Relaxed structures from a DFT study of these cases:
- a 2-atom Ag cluster on Mo(110)
- a single Ag adatom on Mo(110)
- a 3-atom Ag cluster on Mo(110)
- a 4-atom Ag cluster on Mo(110)
- a 5-atom Ag cluster on Mo(110)
- a 6-atom Ag cluster on Mo(110)

They can include metastable forms and reference structures, such as a clean host or a free molecule. Learned potentials proposed many of the starting structures, and made any amorphous part.

A slab (Ag6Mo96), relaxed in RPBE with the first 48 atoms held:
102
Lattice="10.9981 -7.7769 0 7.3321 10.3691 0 0 0 25.4533" pbc="T T F"
Mo 7.332 -5.185 2.02
Mo 10.081 -5.185 2.02
Mo 3.667 -2.592 2.02
Mo 6.416 -2.592 2.02
Mo 9.165 -2.592 2.02
Mo 11.915 -2.592 2.02
Mo 0 0 2.02
Mo 2.749 0 2.02
Mo 5.499 0 2.02
Mo 8.248 0 2.02
Mo 10.998 0 2.02
Mo 13.748 0 2.02
Mo 1.833 2.592 2.02
Mo 4.583 2.592 2.02
Mo 7.332 2.592 2.02
Mo 10.081 2.592 2.02
Mo 12.832 2.592 2.02
Mo 15.581 2.592 2.02
Mo 3.667 5.185 2.02
Mo 6.416 5.185 2.02
Mo 9.165 5.185 2.02
Mo 11.915 5.185 2.02
Mo 5.499 7.777 2.02
Mo 8.248 7.777 2.02
Mo 9.165 -6.481 4.265
Mo 5.499 -3.889 4.265
Mo 8.248 -3.889 4.265
Mo 10.998 -3.889 4.265
Mo 1.833 -1.296 4.265
Mo 4.583 -1.296 4.265
Mo 7.332 -1.296 4.265
Mo 10.081 -1.296 4.265
Mo 12.832 -1.296 4.265
Mo 0.916 1.296 4.265
Mo 3.667 1.296 4.265
Mo 6.416 1.296 4.265
Mo 9.165 1.296 4.265
Mo 11.915 1.296 4.265
Mo 14.664 1.296 4.265
Mo 2.749 3.889 4.265
Mo 5.499 3.889 4.265
Mo 8.248 3.889 4.265
Mo 10.998 3.889 4.265
Mo 13.748 3.889 4.265
Mo 4.583 6.48 4.265
Mo 7.332 6.48 4.265
Mo 10.081 6.48 4.265
Mo 6.416 9.073 4.265
Mo 7.331 -5.184 6.521
Mo 10.089 -5.177 6.507
Mo 3.666 -2.588 6.523
Mo 6.418 -2.6 6.521
Mo 9.162 -2.587 6.52
Mo 11.92 -2.581 6.496
Mo 0.008 0.006 6.506
Mo 2.744 0.011 6.517
Mo 5.499 -0.002 6.52
Mo 8.247 -0.002 6.519
Mo 10.997 0.004 6.518
Mo 13.745 -0.009 6.509
Mo 1.839 2.602 6.501
Mo 4.582 2.59 6.517
Mo 7.333 2.59 6.518
Mo 10.085 2.597 6.52
Mo 12.836 2.59 6.529
Mo 15.573 2.583 6.504
Mo 3.657 5.174 6.494
Mo 6.409 5.178 6.512
Mo 9.161 5.185 6.521
Mo 11.917 5.185 6.527
Mo 5.493 7.77 6.507
Mo 8.254 7.773 6.516
Mo 13.742 -3.89 8.645
Mo 6.417 9.061 8.626
Mo 9.163 -6.459 8.666
Mo 11.928 -6.455 8.706
Mo 8.249 -3.882 8.703
Mo 11.009 -3.862 8.653
Mo 1.834 -1.271 8.721
Mo 4.574 -1.297 8.667
Mo 7.332 -1.299 8.668
Mo 10.077 -1.291 8.666
Mo 12.836 -1.292 8.653
Mo 15.565 -1.314 8.665
Mo 3.661 1.291 8.668
Mo 6.417 1.292 8.664
Mo 9.163 1.299 8.662
Mo 11.922 1.301 8.673
Mo 14.642 1.259 8.703
Mo 5.499 3.883 8.661
Mo 8.249 3.893 8.668
Mo 11.005 3.894 8.671
Mo 13.763 3.874 8.716
Mo 7.31 6.459 8.71
Mo 10.072 6.486 8.698
Mo 12.838 6.468 8.673
Ag 10.074 -5.207 11.007
Ag 15.435 2.769 11.042
Ag 5.577 7.772 11.026
Ag 8.594 7.492 11.052
Ag 7.485 10.203 11.056
Ag 16.91 1.713 13.253

A slab (Ag6Mo96), relaxed in PBEsol with the first 48 atoms held:
102
Lattice="10.8412 -7.6659 0 7.2275 10.2212 0 0 0 25.0901" pbc="T T F"
Mo 7.227 -5.111 1.991
Mo 9.938 -5.111 1.991
Mo 3.614 -2.555 1.991
Mo 6.324 -2.555 1.991
Mo 9.034 -2.555 1.991
Mo 11.745 -2.555 1.991
Mo 0 0 1.991
Mo 2.71 0 1.991
Mo 5.42 0 1.991
Mo 8.13 0 1.991
Mo 10.841 0 1.991
Mo 13.552 0 1.991
Mo 1.807 2.555 1.991
Mo 4.517 2.555 1.991
Mo 7.227 2.555 1.991
Mo 9.937 2.555 1.991
Mo 12.649 2.555 1.991
Mo 15.359 2.555 1.991
Mo 3.614 5.111 1.991
Mo 6.324 5.111 1.991
Mo 9.035 5.111 1.991
Mo 11.745 5.111 1.991
Mo 5.42 7.666 1.991
Mo 8.13 7.666 1.991
Mo 9.034 -6.388 4.205
Mo 5.42 -3.833 4.205
Mo 8.13 -3.833 4.205
Mo 10.841 -3.833 4.205
Mo 1.807 -1.277 4.205
Mo 4.517 -1.277 4.205
Mo 7.227 -1.278 4.205
Mo 9.938 -1.278 4.205
Mo 12.649 -1.277 4.205
Mo 0.903 1.277 4.205
Mo 3.614 1.277 4.205
Mo 6.324 1.277 4.205
Mo 9.034 1.277 4.205
Mo 11.745 1.277 4.205
Mo 14.455 1.277 4.205
Mo 2.71 3.833 4.205
Mo 5.42 3.833 4.205
Mo 8.13 3.833 4.205
Mo 10.841 3.833 4.205
Mo 13.552 3.833 4.205
Mo 4.517 6.388 4.205
Mo 7.227 6.388 4.205
Mo 9.938 6.388 4.205
Mo 6.324 8.944 4.205
Mo 9.942 -5.099 6.406
Mo 12.654 -5.099 6.397
Mo 3.613 -2.555 6.43
Mo 6.324 -2.564 6.426
Mo 9.028 -2.55 6.421
Mo 11.745 -2.542 6.399
Mo 0.007 0.002 6.416
Mo 2.709 0.01 6.415
Mo 5.42 -0.004 6.422
Mo 8.13 -0.002 6.421
Mo 10.839 0.007 6.42
Mo 13.546 -0.003 6.41
Mo 15.352 2.543 6.41
Mo 4.518 2.55 6.417
Mo 7.23 2.553 6.42
Mo 9.942 2.562 6.423
Mo 12.655 2.555 6.436
Mo 3.604 5.099 6.39
Mo 6.319 5.101 6.409
Mo 9.033 5.113 6.427
Mo 11.746 5.111 6.437
Mo 14.452 5.11 6.427
Mo 5.418 7.663 6.421
Mo 8.135 7.664 6.425
Mo 9.019 -6.368 8.53
Mo 10.85 -3.788 8.53
Mo 13.549 -3.832 8.514
Mo 4.511 -1.279 8.549
Mo 7.229 -1.282 8.543
Mo 9.932 -1.267 8.547
Mo 12.645 -1.271 8.532
Mo 15.323 -1.321 8.518
Mo 3.612 1.275 8.548
Mo 6.325 1.274 8.541
Mo 9.031 1.281 8.538
Mo 5.421 3.822 8.539
Mo 10.843 3.842 8.546
Mo 12.649 6.379 8.548
Mo 6.324 8.942 8.531
Mo 11.774 -6.333 8.556
Mo 8.136 -3.826 8.585
Mo 1.836 -1.25 8.585
Mo 14.43 1.24 8.594
Mo 11.753 1.281 8.552
Mo 8.134 3.835 8.552
Mo 13.583 3.807 8.603
Mo 7.204 6.335 8.572
Mo 9.904 6.409 8.601
Ag 9.938 -5.172 10.763
Ag 0.313 -0.039 10.807
Ag 5.433 7.511 10.756
Ag 8.272 7.508 10.849
Ag 15.524 2.575 10.863
Ag 6.378 8.909 12.822
